Relaxed surfaces of ScAlCO (R-3m)

Miller indices refer to the conventional cell with roughly a = 3.3 Å, c = 30.1 Å. A slab's termination, or an adsorbate's site, needn't be the most stable one. Unless it was free, the lattice is the bulk crystal's, which may come from another functional.

A (01-12) slab (8 Al, 8 C, 8 O and 8 Sc atoms), relaxed in r2SCAN+rVV10:
32
Lattice="3.2637 0 0 0 10.1766 0 0 0 26.131" pbc="T T F"
Al 0 7.111 7.788
O 0 8.889 7.873
C 1.632 6.22 8.231
Sc 0 4.469 8.91
Sc 1.632 9.581 8.927
C 1.632 3.042 9.561
O 0 0.299 10.007
Al 0 2.099 10.301
Al 1.632 6.519 10.257
O 1.632 8.35 10.595
C 0 5.622 10.984
Sc 1.632 4.002 11.672
Sc 0 9.243 11.708
C 0 2.408 12.339
O 1.632 9.938 12.844
Al 0 5.993 12.971
Al 1.632 1.567 13.161
O 0 7.799 13.287
C 1.632 5.152 13.792
Sc 1.632 8.494 14.424
Sc 0 3.558 14.459
C 1.632 1.938 15.147
O 0 9.386 15.536
Al 1.632 5.461 15.83
Al 0 1.041 15.874
O 1.632 7.261 16.124
C 0 4.518 16.57
Sc 1.632 3.091 17.221
Sc 0 8.156 17.204
C 0 1.34 17.9
Al 1.632 0.448 18.343
O 1.632 8.847 18.258

A (01-12) slab (12 Al, 12 C, 12 O and 12 Sc atoms), relaxed in r2SCAN+rVV10 with the first 20 atoms held:
48
Lattice="3.2637 0 0 0 10.1766 0 0 0 31.6861" pbc="T T F"
O 1.632 9.932 12.787
Al 0 6.003 13.005
Al 1.632 1.557 13.126
O 0 7.804 13.344
C 1.632 5.125 13.798
Sc 0 3.518 14.454
Sc 1.632 8.607 14.454
C 1.632 1.912 15.11
O 0 9.409 15.564
Al 1.632 5.48 15.783
Al 0 1.033 15.903
O 1.632 7.281 16.122
C 0 4.601 16.576
Sc 1.632 2.995 17.232
Sc 0 8.083 17.232
C 0 1.389 17.888
O 1.632 8.886 18.342
Al 0 4.957 18.56
Al 1.632 0.51 18.681
O 0 6.758 18.899
Al 0 7.11 7.794
O 0 8.889 7.883
C 1.632 6.207 8.226
Sc 0 4.463 8.905
Sc 1.632 9.609 8.925
C 1.632 3.037 9.557
O 0 0.294 10.025
Al 1.632 6.508 10.249
Al 0 2.099 10.307
O 1.632 8.338 10.567
C 0 5.64 11.002
Sc 1.632 4.011 11.681
Sc 0 9.168 11.687
C 0 2.428 12.332
C 1.632 4.085 19.354
Sc 0 2.502 20.006
Sc 1.632 7.522 19.999
C 1.632 0.873 20.685
O 0 8.352 21.119
Al 0 0.005 21.437
Al 1.632 4.415 21.379
O 1.632 6.219 21.661
C 0 3.476 22.129
Sc 1.632 2.051 22.781
Sc 0 7.081 22.761
C 0 0.306 23.461
O 1.632 7.801 23.803
Al 1.632 9.58 23.892
